Relaxed structures from a DFT study of interstitial H in amorphous InGaZnO4 of low density (5.53 g/cm³)

They can include metastable forms and reference structures, such as a clean host or a free molecule. Learned potentials proposed many of the starting structures, and made any amorphous part.

A periodic cell (Ga24HIn24O96Zn24, charge +1), relaxed in HSE06:
169
Lattice="13.2654 0 0 0 13.2654 0 0 0 13.2654" pbc="T T T"
O 2.96 5.628 0.025
In 7.65 1.76 0.093
O 11.42 3.014 0.223
Ga 2.841 1.697 0.289
Zn 13.179 2.225 0.713
Zn 10.435 9.534 0.674
O 5.552 4.183 0.851
O 6.746 8.706 0.851
O 8.756 10.751 1.032
O 6.285 0.464 1.081
O 3.659 8.639 1.057
O 1.954 0.412 1.34
O 7.996 5.758 1.251
Zn 9.994 5.99 1.272
O 4.194 11.956 1.277
In 10.055 12.416 1.323
In 5.132 10.008 1.409
Ga 2.345 11.848 1.429
Zn 3.759 4.678 1.548
O 3.202 2.838 1.661
O 8.193 2.81 1.815
Ga 7.106 4.286 1.808
Ga 7.58 7.441 1.836
O 9.427 7.848 1.789
O 12.136 12.562 1.768
Zn 10.241 3.055 1.869
O 11.246 9.841 2.399
Ga 5.423 13.022 2.531
O 10.228 1.269 2.624
O 10.726 4.78 2.594
O 0.173 2.15 2.666
Zn 3.371 7.809 2.732
O 1.447 11.046 2.79
O 4.018 5.986 2.927
Zn 8.08 10.732 2.871
Zn 12.723 10.92 3.02
O 6.161 11.192 2.987
In 2.324 1.636 3.081
Ga 10.186 8.647 3.269
O 9.207 12.255 3.349
In 12.083 0.727 3.376
O 6.614 7.369 3.417
O 3.913 9.842 3.545
O 3.937 0.358 3.581
O 6.691 4.532 3.639
In 8.482 0.95 3.835
O 6.466 0.535 4.016
Ga 5.514 5.976 3.951
O 11.244 7.415 4.133
O 8.732 9.378 4.105
Ga 11.018 5.574 4.181
O 2.125 8.017 4.163
Ga 2.01 9.92 4.19
Zn 0.011 3.229 4.457
Ga 5.248 10.586 4.538
O 1.909 2.845 4.646
O 0.066 9.785 4.643
O 12.241 12.331 4.57
O 8.972 2.727 4.928
Ga 8.027 4.305 4.907
Zn 7.362 8.326 4.937
O 9.343 5.637 5.018
Zn 10.273 11.844 4.965
Ga 4.96 0.421 5.144
O 11.934 1.956 5.142
O 12.481 4.893 5.107
O 4.799 6.161 5.628
In 2.889 6.972 5.716
In 12.095 8.501 5.682
O 5.866 9.368 5.754
O 2.119 10.943 5.791
O 4.914 11.939 5.771
O 9.437 0.219 5.856
Ga 10.348 1.894 5.964
O 10.95 10.404 6.026
In 13.254 11.356 6.103
O 4.429 1.783 6.23
In 2.978 3.372 6.294
O 1.995 5.213 6.412
O 7.157 4.484 6.485
Ga 0.164 5.487 6.583
O 0.229 7.291 6.605
O 7.619 7.345 6.624
Ga 9.25 6.534 6.684
O 10.571 7.773 7.073
In 3.715 10.627 7.083
Zn 5.846 5.68 7.245
O 2.98 8.422 7.225
O 1.515 2.319 7.437
O 7.124 1.814 7.537
Zn 8.502 0.421 7.591
Ga 5.416 2.368 7.731
O 9.762 5.132 7.743
In 6.45 8.763 7.705
In 10.124 9.678 7.749
O 13.031 9.964 7.686
O 9.949 2.141 7.761
O 4.478 4.018 7.768
Zn 1.054 8.575 7.791
In 8.336 3.545 7.916
O 8.132 9.932 8.032
O 13.201 12.615 7.981
In 1.725 0.418 8.089
O 12.924 4.723 8.207
O 3.053 12.179 8.274
O 5.514 7.054 8.661
O 4.864 9.814 8.661
Ga 0.667 3.309 8.777
H 12.785 1.033 8.902
Ga 12.728 11.115 9.106
O 4.802 1.467 9.184
In 3.509 7.815 9.228
O 7.956 12.855 9.24
In 11.029 5.497 9.289
O 10.92 10.719 9.351
O 12.85 1.841 9.451
Zn 10.794 2.245 9.523
O 7.254 4.122 9.474
Zn 3.753 4.58 9.468
O 1.503 8.506 9.629
Zn 7.918 10.88 9.623
Zn 6.281 0.436 9.757
O 2.038 3.316 9.976
O 2.707 6.062 10.14
Ga 3.276 12.321 10.105
O 2.128 0.5 10.187
O 11.715 7.219 10.268
O 11.007 3.856 10.505
Zn 3.696 2.012 10.631
O 9.221 6.148 10.552
Zn 6.21 7.376 10.584
O 5.065 12.286 10.557
O 10.2 0.87 10.671
O 6.988 9.219 10.678
In 0.507 7.088 10.754
In 5.076 10.146 10.837
O 0.062 11.063 10.83
Ga 7.961 4.873 10.94
O 3.015 10.708 10.915
O 4.398 8.165 11.149
Zn 0.762 1.424 11.199
Zn 10.536 10.544 11.217
Ga 8.731 13.189 11.154
O 4.266 3.832 11.302
O 8.69 11.344 11.334
O 7.048 0.619 11.643
O 0.227 5.241 11.572
O 6.511 5.874 11.636
Ga 10.331 7.189 11.595
Ga 1.444 10.091 11.598
In 2.123 4.489 11.795
O 7.468 3.535 12.235
Zn 11.777 4.52 12.234
O 9.789 8.853 12.156
O 3.94 1.013 12.315
Ga 5.731 4.338 12.304
O 1.301 8.373 12.258
Zn 10.891 1.503 12.36
O 12.758 0.8 12.494
In 7.784 9.841 12.632
O 1.458 2.62 12.681
In 3.176 7.543 12.701
In 5.394 12.832 12.675
O 5.833 10.789 12.755
O 10.942 6.13 12.925
O 11.132 11.168 12.922
O 9.332 0.491 13.131
In 12.904 12.115 13.058
O 1.446 11.198 13.185

A periodic cell (Ga24HIn24O96Zn24, charge -1), relaxed in r2SCAN:
169
Lattice="13.2654 0 0 0 13.2654 0 0 0 13.2654" pbc="T T T"
In 7.66 1.767 0.098
O 2.965 5.601 0.126
O 11.345 3.065 0.19
Ga 2.784 1.66 0.36
Zn 13.124 2.312 0.718
Zn 10.446 9.562 0.66
O 5.554 4.109 0.91
O 6.755 8.716 0.868
O 3.682 8.579 1.03
O 8.779 10.778 1.014
O 6.326 0.442 1.086
O 4.178 11.968 1.233
O 1.837 0.342 1.279
O 7.984 5.711 1.278
Zn 9.988 5.943 1.263
In 5.106 10.012 1.422
Ga 2.33 11.812 1.362
In 10.099 12.459 1.357
Zn 3.722 4.528 1.635
O 3.139 2.717 1.794
Ga 7.58 7.42 1.837
O 9.431 7.808 1.762
O 12.194 12.52 1.806
O 8.22 2.752 1.887
Zn 10.32 3.017 1.922
Ga 7.116 4.233 1.873
O 11.228 9.82 2.389
Ga 5.452 13.047 2.546
O 10.341 1.226 2.644
O 0.053 2.336 2.619
O 10.72 4.771 2.617
Zn 3.397 7.703 2.67
O 1.442 10.912 2.67
Zn 8.055 10.737 2.827
O 4.018 5.893 2.956
Zn 12.714 10.886 3.006
O 6.155 11.225 2.989
In 2.168 1.48 3.229
Ga 10.161 8.628 3.259
O 9.167 12.253 3.339
In 12.27 0.699 3.441
O 6.588 7.317 3.404
O 3.942 9.852 3.495
O 3.984 0.328 3.584
O 6.687 4.47 3.697
In 8.523 0.983 3.793
O 6.506 0.57 4.033
Ga 5.511 5.924 3.985
O 8.651 9.332 4.013
O 11.223 7.413 4.146
O 2.174 7.971 4.106
Ga 2.034 9.866 4.11
H 1.072 0.336 4.169
Ga 11.001 5.573 4.209
Zn 0.032 3.287 4.445
Ga 5.232 10.615 4.547
O 1.959 3.097 4.558
O 0.084 9.768 4.598
O 12.114 12.241 4.582
O 9.025 2.721 4.947
Zn 7.343 8.282 4.918
Ga 8.031 4.264 4.966
O 9.305 5.642 5.013
Zn 10.209 11.809 4.968
Ga 4.987 0.464 5.147
O 11.995 1.963 5.188
O 12.45 4.908 5.164
O 4.835 6.18 5.669
In 2.897 6.978 5.728
In 12.079 8.529 5.698
O 5.876 9.355 5.7
O 2.159 10.904 5.704
O 4.94 11.972 5.806
O 9.442 0.201 5.874
O 10.737 10.237 5.914
Ga 10.399 1.857 5.986
In 0.089 11.392 6.021
O 4.506 1.863 6.212
In 2.961 3.38 6.304
O 2.025 5.259 6.54
O 0.293 7.317 6.511
O 7.173 4.438 6.552
Ga 0.182 5.514 6.605
O 7.62 7.349 6.634
Ga 9.231 6.489 6.702
O 10.596 7.664 7.147
In 3.647 10.794 7.13
O 2.991 8.465 7.216
Zn 5.855 5.646 7.304
O 1.488 2.422 7.463
O 12.933 9.879 7.54
Zn 8.55 0.404 7.617
O 7.135 1.79 7.665
O 9.77 5.072 7.728
Zn 1.064 8.601 7.73
In 6.385 8.781 7.666
In 10.025 9.585 7.71
O 9.996 2.09 7.791
Ga 5.425 2.417 7.763
O 4.5 4.077 7.808
O 13.034 12.479 7.863
In 8.377 3.495 8.015
O 8.051 9.967 8.003
O 2.778 12.321 8.245
In 1.235 0.569 8.35
O 12.96 4.862 8.286
O 4.833 9.895 8.64
O 5.499 7.08 8.678
Ga 0.704 3.42 8.858
Ga 12.634 11.014 9
O 4.804 1.526 9.224
In 3.5 7.891 9.228
In 11.033 5.505 9.274
O 10.834 10.632 9.313
O 7.955 12.842 9.251
O 13.043 1.925 9.506
Zn 11.067 2.135 9.465
O 7.217 4.235 9.472
Zn 3.78 4.649 9.515
O 1.461 8.551 9.585
Zn 7.943 10.868 9.631
Zn 6.288 0.474 9.741
O 2.169 3.438 9.97
Ga 3.204 12.379 10.038
O 2.101 0.557 10.332
O 2.73 6.161 10.271
O 11.725 7.233 10.274
O 10.931 3.82 10.458
O 9.214 6.198 10.537
O 5.002 12.35 10.533
O 10.21 0.881 10.64
Zn 6.215 7.399 10.597
Zn 3.666 2.047 10.661
In 0.532 7.047 10.706
O 6.992 9.242 10.666
O 13.264 11.001 10.718
In 5.07 10.214 10.82
O 2.98 10.711 10.79
Ga 7.965 4.917 10.96
O 4.424 8.221 11.144
Ga 8.743 13.199 11.143
Zn 0.654 1.52 11.24
Zn 10.583 10.57 11.211
O 4.309 3.893 11.339
O 8.718 11.351 11.334
O 0.217 5.182 11.525
Ga 1.411 10.061 11.477
O 7.05 0.634 11.632
Ga 10.347 7.21 11.598
O 6.529 5.928 11.705
In 2.144 4.483 11.86
Zn 11.737 4.505 12.156
O 1.309 8.352 12.211
O 9.806 8.874 12.159
Zn 10.847 1.56 12.324
O 7.497 3.569 12.258
O 3.979 1.129 12.383
Ga 5.752 4.368 12.367
O 12.693 0.85 12.555
In 3.184 7.491 12.649
In 7.787 9.859 12.633
O 1.44 2.645 12.723
O 5.836 10.812 12.746
In 5.359 12.866 12.673
O 10.931 6.109 12.912
O 11.171 11.192 12.914
O 9.339 0.497 13.125
O 1.463 11.173 13.075
In 12.951 12.163 13.094

A periodic cell (Ga24HIn24O96Zn24, charge -1), relaxed in HSE06:
169
Lattice="13.2654 0 0 0 13.2654 0 0 0 13.2654" pbc="T T T"
In 7.653 1.765 0.1
O 2.966 5.611 0.106
O 11.352 3.066 0.2
Ga 2.776 1.66 0.359
Zn 10.453 9.578 0.65
Zn 13.128 2.324 0.718
O 5.551 4.129 0.906
O 6.766 8.754 0.884
O 3.7 8.564 1.023
O 8.787 10.794 1.009
O 6.308 0.452 1.079
O 4.169 11.955 1.235
O 1.841 0.342 1.282
O 7.972 5.738 1.258
Zn 9.983 5.957 1.267
In 5.097 10.015 1.421
Ga 2.325 11.816 1.37
In 10.082 12.472 1.369
Zn 3.716 4.532 1.625
O 3.121 2.719 1.79
O 8.221 2.784 1.842
Ga 7.58 7.439 1.834
O 9.428 7.815 1.766
O 12.161 12.527 1.818
Zn 10.304 3.019 1.925
Ga 7.12 4.255 1.851
O 11.249 9.802 2.377
Ga 5.463 13.051 2.547
O 0.043 2.317 2.622
O 10.708 4.781 2.622
O 10.32 1.23 2.677
Zn 3.385 7.687 2.658
O 1.445 10.905 2.674
Zn 8.058 10.737 2.826
O 4.025 5.889 2.953
Zn 12.718 10.877 3.016
O 6.153 11.232 2.983
In 2.171 1.477 3.227
Ga 10.174 8.628 3.25
In 12.255 0.7 3.449
O 6.596 7.32 3.399
O 9.177 12.246 3.35
O 3.945 9.861 3.489
O 4.004 0.351 3.573
O 6.711 4.489 3.683
In 8.537 0.953 3.852
O 6.52 0.568 4.036
Ga 5.521 5.927 3.972
O 8.668 9.332 4.003
O 2.195 7.972 4.116
Ga 2.042 9.861 4.113
H 1.091 0.325 4.158
Ga 11.015 5.582 4.206
O 11.225 7.422 4.154
Zn 0.036 3.278 4.436
Ga 5.228 10.624 4.539
O 1.964 3.074 4.564
O 0.093 9.763 4.611
O 12.143 12.243 4.59
Zn 7.349 8.294 4.91
O 9.019 2.719 4.959
Ga 8.045 4.273 4.956
O 9.332 5.632 5.031
Zn 10.236 11.812 4.978
Ga 4.993 0.473 5.14
O 12.46 4.903 5.149
O 11.992 1.957 5.192
O 4.838 6.187 5.649
In 2.908 6.967 5.726
In 12.077 8.535 5.707
O 5.894 9.38 5.692
O 2.174 10.884 5.715
O 4.931 11.981 5.792
O 9.45 0.209 5.881
O 10.746 10.242 5.931
Ga 10.401 1.869 5.993
In 0.11 11.381 6.021
O 4.503 1.86 6.212
In 2.952 3.364 6.304
O 7.197 4.477 6.542
O 2.025 5.25 6.505
O 0.265 7.303 6.511
Ga 0.185 5.505 6.594
O 7.63 7.371 6.628
Ga 9.23 6.497 6.706
O 10.58 7.687 7.136
In 3.658 10.819 7.134
O 3.002 8.423 7.224
Zn 5.844 5.652 7.284
O 1.504 2.401 7.471
O 12.963 9.876 7.528
Zn 8.534 0.431 7.622
O 7.135 1.817 7.617
In 6.374 8.79 7.649
Zn 1.071 8.572 7.718
In 10.005 9.588 7.703
O 9.991 2.112 7.79
Ga 5.421 2.41 7.76
O 4.497 4.067 7.797
O 9.762 5.098 7.757
O 13.059 12.462 7.856
In 8.375 3.513 7.993
O 8.043 9.949 8.023
O 2.786 12.327 8.248
O 12.959 4.836 8.265
In 1.235 0.558 8.352
O 4.836 9.914 8.624
O 5.504 7.099 8.667
Ga 0.699 3.402 8.847
Ga 12.639 10.994 8.984
O 4.819 1.532 9.23
In 3.49 7.858 9.226
In 11.038 5.487 9.288
O 10.843 10.612 9.296
O 7.943 12.852 9.253
O 13.045 1.905 9.491
Zn 11.066 2.13 9.47
O 7.236 4.191 9.477
Zn 3.777 4.621 9.516
O 1.46 8.491 9.57
Zn 7.922 10.877 9.633
Zn 6.276 0.464 9.77
O 2.149 3.433 9.974
Ga 3.198 12.372 10.04
O 2.097 0.548 10.323
O 2.754 6.14 10.27
O 11.718 7.207 10.283
O 10.993 3.817 10.465
O 4.989 12.339 10.543
O 9.218 6.161 10.567
Zn 6.201 7.41 10.594
O 10.188 0.9 10.654
Zn 3.662 2.032 10.666
In 0.517 7.061 10.727
O 6.97 9.261 10.689
O 13.263 10.973 10.697
In 5.05 10.209 10.82
O 2.968 10.714 10.803
Ga 7.945 4.902 10.961
O 4.402 8.225 11.132
Ga 8.738 13.199 11.145
Zn 0.655 1.518 11.236
Zn 10.585 10.561 11.202
O 4.295 3.869 11.348
O 8.723 11.354 11.328
Ga 1.401 10.084 11.504
O 0.237 5.219 11.564
Ga 10.336 7.204 11.603
O 7.049 0.617 11.651
O 6.502 5.912 11.675
In 2.145 4.489 11.851
Zn 11.749 4.523 12.177
O 1.317 8.367 12.206
O 9.798 8.872 12.153
Zn 10.849 1.554 12.339
O 7.471 3.558 12.256
O 3.962 1.103 12.389
Ga 5.736 4.362 12.364
O 12.698 0.845 12.554
In 3.178 7.498 12.644
In 7.781 9.885 12.636
O 1.443 2.649 12.717
O 5.821 10.816 12.743
In 5.348 12.86 12.682
O 10.938 6.126 12.923
O 11.178 11.196 12.904
O 9.334 0.504 13.144
O 1.432 11.188 13.091
In 12.931 12.178 13.129

A periodic cell (Ga24HIn24O96Zn24, charge -1), relaxed in r2SCAN:
169
Lattice="13.2654 0 0 0 13.2654 0 0 0 13.2654" pbc="T T T"
In 7.678 1.754 0.081
O 11.404 3.043 0.13
O 2.864 5.586 0.082
Ga 2.81 1.655 0.288
Zn 13.159 2.248 0.689
O 5.652 4.091 0.73
Zn 10.463 9.579 0.745
O 6.802 8.713 0.882
O 3.693 8.547 0.977
O 6.309 0.461 1.074
O 8.789 10.798 1.056
O 4.206 11.952 1.25
O 1.923 0.372 1.347
O 8.053 5.729 1.31
Zn 10.043 5.974 1.282
In 10.117 12.453 1.342
Zn 3.868 4.586 1.448
In 5.129 9.969 1.424
Ga 2.366 11.811 1.414
O 3.216 2.79 1.669
Zn 10.297 3.066 1.832
Ga 7.133 4.251 1.802
O 9.49 7.823 1.831
O 12.208 12.532 1.833
O 8.237 2.767 1.867
Ga 7.631 7.432 1.859
O 11.259 9.847 2.467
Ga 5.439 13.034 2.526
O 10.316 1.281 2.595
O 0.154 2.205 2.645
O 10.843 4.774 2.58
Zn 3.396 7.67 2.62
O 1.479 11.007 2.782
O 4.07 5.873 2.854
Zn 8.09 10.788 2.871
O 6.183 11.234 2.983
In 2.313 1.632 3.123
Zn 12.754 10.906 3.073
Ga 10.183 8.661 3.346
In 12.146 0.717 3.431
O 6.596 7.336 3.395
O 9.255 12.283 3.375
O 3.983 9.844 3.46
O 3.946 0.342 3.574
O 6.677 4.472 3.627
In 8.503 0.994 3.76
O 6.485 0.576 3.991
Ga 5.512 5.93 3.954
O 2.218 7.952 4.077
O 8.657 9.375 4.051
Ga 2.086 9.84 4.133
Ga 11.05 5.565 4.198
O 11.224 7.421 4.228
Zn 13.246 3.278 4.471
Ga 5.252 10.626 4.53
O 0.139 9.761 4.647
O 12.272 12.3 4.635
O 1.779 2.656 4.794
O 8.995 2.714 4.928
Ga 8.014 4.275 4.9
O 9.317 5.633 4.921
Zn 7.288 8.339 4.894
Zn 10.304 11.822 5.016
Ga 4.981 0.469 5.141
O 11.951 1.951 5.21
O 12.47 4.909 5.19
O 4.839 6.251 5.614
In 2.828 6.876 5.717
In 12.193 8.469 5.749
O 2.249 10.855 5.726
O 5.848 9.406 5.765
O 4.958 11.982 5.774
O 9.457 0.184 5.897
O 10.824 10.208 5.911
Ga 10.338 1.863 6.001
In 0.185 11.353 6.107
O 4.485 1.866 6.17
O 7.166 4.507 6.482
O 2.077 5.103 6.506
O 0.448 7.222 6.45
Ga 9.254 6.5 6.598
O 7.697 7.412 6.557
In 2.606 3.027 6.671
Ga 0.224 5.374 6.751
H 12.978 2.751 7.097
In 3.785 10.639 7.11
Zn 5.743 5.586 7.241
O 3.064 8.388 7.194
O 10.65 7.615 7.256
O 0.339 3.43 7.39
Zn 8.521 0.417 7.624
O 7.138 1.813 7.555
O 9.791 5.083 7.626
O 12.974 9.825 7.6
Ga 5.415 2.386 7.703
Zn 1.145 8.553 7.712
In 6.489 8.724 7.696
O 9.963 2.136 7.794
O 4.492 4.028 7.818
In 10.148 9.607 7.75
In 8.341 3.544 7.941
O 0.03 12.465 7.933
In 1.732 0.563 8.022
O 8.155 9.93 8.024
O 2.932 12.076 8.314
O 12.977 5.54 8.629
O 5.575 7.007 8.661
O 4.918 9.78 8.685
In 10.865 5.946 9.146
Ga 12.766 11.044 9.052
O 4.808 1.471 9.168
In 3.6 7.838 9.215
O 7.929 12.825 9.24
O 10.94 10.694 9.339
Ga 0.351 3.911 9.415
O 7.327 4.24 9.501
Zn 3.795 4.623 9.491
Zn 10.798 2.412 9.577
O 1.57 8.53 9.56
Zn 7.969 10.836 9.643
Zn 6.239 0.395 9.739
O 2.129 3.435 9.834
O 12.705 2.413 9.914
Ga 3.173 12.272 10.114
O 2.091 0.52 10.227
O 2.733 6.121 10.295
O 9.132 6.56 10.408
O 11.737 7.433 10.392
O 10.334 4.184 10.457
In 0.529 6.983 10.527
O 10.143 0.962 10.64
Zn 3.647 1.993 10.586
Zn 6.412 7.318 10.571
O 4.998 12.282 10.559
O 7.054 9.234 10.683
O 0.054 10.969 10.806
Ga 8.352 4.849 10.873
In 5.111 10.136 10.852
O 3.022 10.641 10.96
Zn 0.617 1.445 11.113
O 4.535 8.113 11.136
Ga 8.719 13.209 11.111
O 0.167 4.957 11.218
Zn 10.618 10.583 11.228
O 4.372 3.844 11.281
O 8.755 11.367 11.332
O 7.03 0.607 11.628
Ga 10.32 7.308 11.627
Ga 1.427 9.97 11.553
O 6.793 5.858 11.659
In 2.19 4.422 11.806
Zn 11.608 4.482 12.035
O 7.686 3.497 12.188
Ga 5.957 4.305 12.16
O 1.283 8.227 12.165
O 3.951 1.052 12.311
Zn 10.899 1.464 12.331
O 9.815 8.942 12.256
O 12.747 0.779 12.549
In 3.198 7.453 12.58
O 1.452 2.602 12.667
In 7.821 9.875 12.654
In 5.373 12.834 12.666
O 5.864 10.787 12.771
O 10.857 6.077 12.853
O 11.177 11.198 12.953
O 9.354 0.482 13.13
In 12.981 12.102 13.107
O 1.474 11.094 13.184

A periodic cell (Ga24HIn24O96Zn24, charge -1), relaxed in HSE06:
169
Lattice="13.2654 0 0 0 13.2654 0 0 0 13.2654" pbc="T T T"
In 7.68 1.751 0.083
O 11.408 3.038 0.144
O 2.854 5.599 0.06
Ga 2.81 1.658 0.289
Zn 13.164 2.259 0.693
O 5.645 4.126 0.73
Zn 10.468 9.589 0.732
O 6.812 8.746 0.896
O 3.705 8.54 0.97
O 8.795 10.807 1.048
O 6.295 0.47 1.068
O 8.048 5.756 1.287
Zn 10.045 5.984 1.287
O 4.203 11.941 1.253
O 1.94 0.377 1.361
Zn 3.856 4.6 1.44
In 5.122 9.973 1.417
Ga 2.366 11.816 1.419
In 10.101 12.455 1.356
O 3.208 2.797 1.664
O 8.242 2.806 1.815
Zn 10.28 3.061 1.847
Ga 7.138 4.275 1.779
O 9.492 7.83 1.827
O 12.179 12.542 1.842
Ga 7.635 7.449 1.855
O 11.279 9.832 2.453
Ga 5.453 13.033 2.526
O 10.291 1.282 2.646
O 10.832 4.78 2.589
Zn 3.389 7.669 2.616
O 0.155 2.18 2.655
O 1.482 10.995 2.777
O 4.075 5.88 2.85
Zn 8.089 10.774 2.865
O 6.18 11.232 2.979
In 2.329 1.64 3.118
Zn 12.757 10.9 3.081
Ga 10.201 8.657 3.332
In 12.132 0.719 3.441
O 6.607 7.333 3.391
O 9.262 12.262 3.385
O 3.984 9.84 3.453
O 3.966 0.361 3.564
O 6.701 4.491 3.613
In 8.521 0.944 3.847
Ga 5.519 5.932 3.942
O 6.5 0.561 4
O 8.675 9.363 4.036
O 2.226 7.952 4.087
Ga 2.087 9.836 4.135
Ga 11.065 5.574 4.199
O 11.235 7.427 4.228
Zn 13.256 3.267 4.469
Ga 5.248 10.62 4.522
O 12.29 12.305 4.637
O 0.141 9.762 4.659
O 1.794 2.647 4.784
O 8.989 2.713 4.941
Ga 8.027 4.285 4.892
O 9.342 5.625 4.943
Zn 7.306 8.337 4.89
Zn 10.325 11.817 5.023
Ga 4.985 0.463 5.136
O 11.951 1.947 5.219
O 12.479 4.902 5.182
O 4.832 6.244 5.597
In 2.832 6.869 5.715
O 2.258 10.847 5.726
In 12.188 8.477 5.756
O 5.867 9.412 5.751
O 4.948 11.975 5.761
O 9.459 0.198 5.892
O 10.823 10.209 5.928
Ga 10.343 1.88 6.009
In 0.203 11.354 6.104
O 4.484 1.848 6.174
O 0.426 7.214 6.447
O 7.182 4.529 6.471
O 2.074 5.099 6.486
Ga 9.259 6.509 6.609
O 7.705 7.423 6.56
In 2.603 3.021 6.657
Ga 0.223 5.37 6.745
H 12.995 2.745 7.09
In 3.782 10.653 7.115
Zn 5.73 5.581 7.225
O 10.643 7.638 7.239
O 3.069 8.37 7.191
O 0.349 3.425 7.383
O 7.134 1.836 7.534
Zn 8.511 0.449 7.632
O 13.001 9.835 7.583
Ga 5.406 2.375 7.704
O 9.78 5.104 7.653
Zn 1.144 8.536 7.699
In 6.473 8.726 7.677
In 10.126 9.605 7.744
O 9.952 2.15 7.795
O 4.49 4.018 7.813
In 8.335 3.56 7.924
O 0.053 12.463 7.92
In 1.743 0.572 8.022
O 8.143 9.907 8.043
O 2.95 12.095 8.309
O 12.96 5.515 8.618
O 5.567 7.022 8.649
O 4.914 9.788 8.672
Ga 12.768 11.04 9.031
O 4.821 1.474 9.178
In 10.866 5.906 9.181
In 3.589 7.825 9.208
O 7.926 12.829 9.242
O 10.946 10.678 9.318
Ga 0.353 3.909 9.411
O 7.342 4.212 9.5
Zn 3.788 4.603 9.492
O 1.567 8.486 9.542
Zn 10.797 2.401 9.586
Zn 7.949 10.837 9.645
Zn 6.234 0.386 9.762
O 2.12 3.433 9.847
O 12.708 2.416 9.913
Ga 3.172 12.274 10.109
O 2.092 0.516 10.222
O 2.74 6.112 10.284
O 9.141 6.532 10.438
O 11.736 7.402 10.395
O 10.344 4.171 10.474
In 0.526 6.985 10.535
Zn 3.65 1.984 10.595
Zn 6.384 7.326 10.57
O 4.99 12.272 10.57
O 10.137 0.959 10.659
O 7.03 9.247 10.705
O 0.049 10.953 10.782
Ga 8.331 4.841 10.876
In 5.091 10.134 10.853
O 3.007 10.646 10.953
Zn 0.619 1.45 11.113
O 4.506 8.122 11.127
Ga 8.717 13.203 11.106
O 0.176 4.97 11.216
Zn 10.624 10.58 11.218
O 4.359 3.832 11.29
O 8.76 11.366 11.325
O 7.037 0.589 11.644
O 6.767 5.847 11.633
Ga 10.324 7.303 11.636
Ga 1.415 9.994 11.566
In 2.186 4.428 11.797
Zn 11.611 4.487 12.055
O 7.656 3.488 12.183
Ga 5.94 4.303 12.161
O 1.287 8.244 12.153
O 9.811 8.941 12.246
O 3.946 1.034 12.322
Zn 10.904 1.449 12.351
O 12.758 0.774 12.556
In 3.185 7.465 12.579
O 1.46 2.609 12.669
In 7.818 9.891 12.653
In 5.372 12.83 12.673
O 5.854 10.79 12.767
O 10.881 6.092 12.867
O 11.182 11.204 12.946
In 12.963 12.114 13.14
O 9.355 0.486 13.156
O 1.454 11.117 13.188
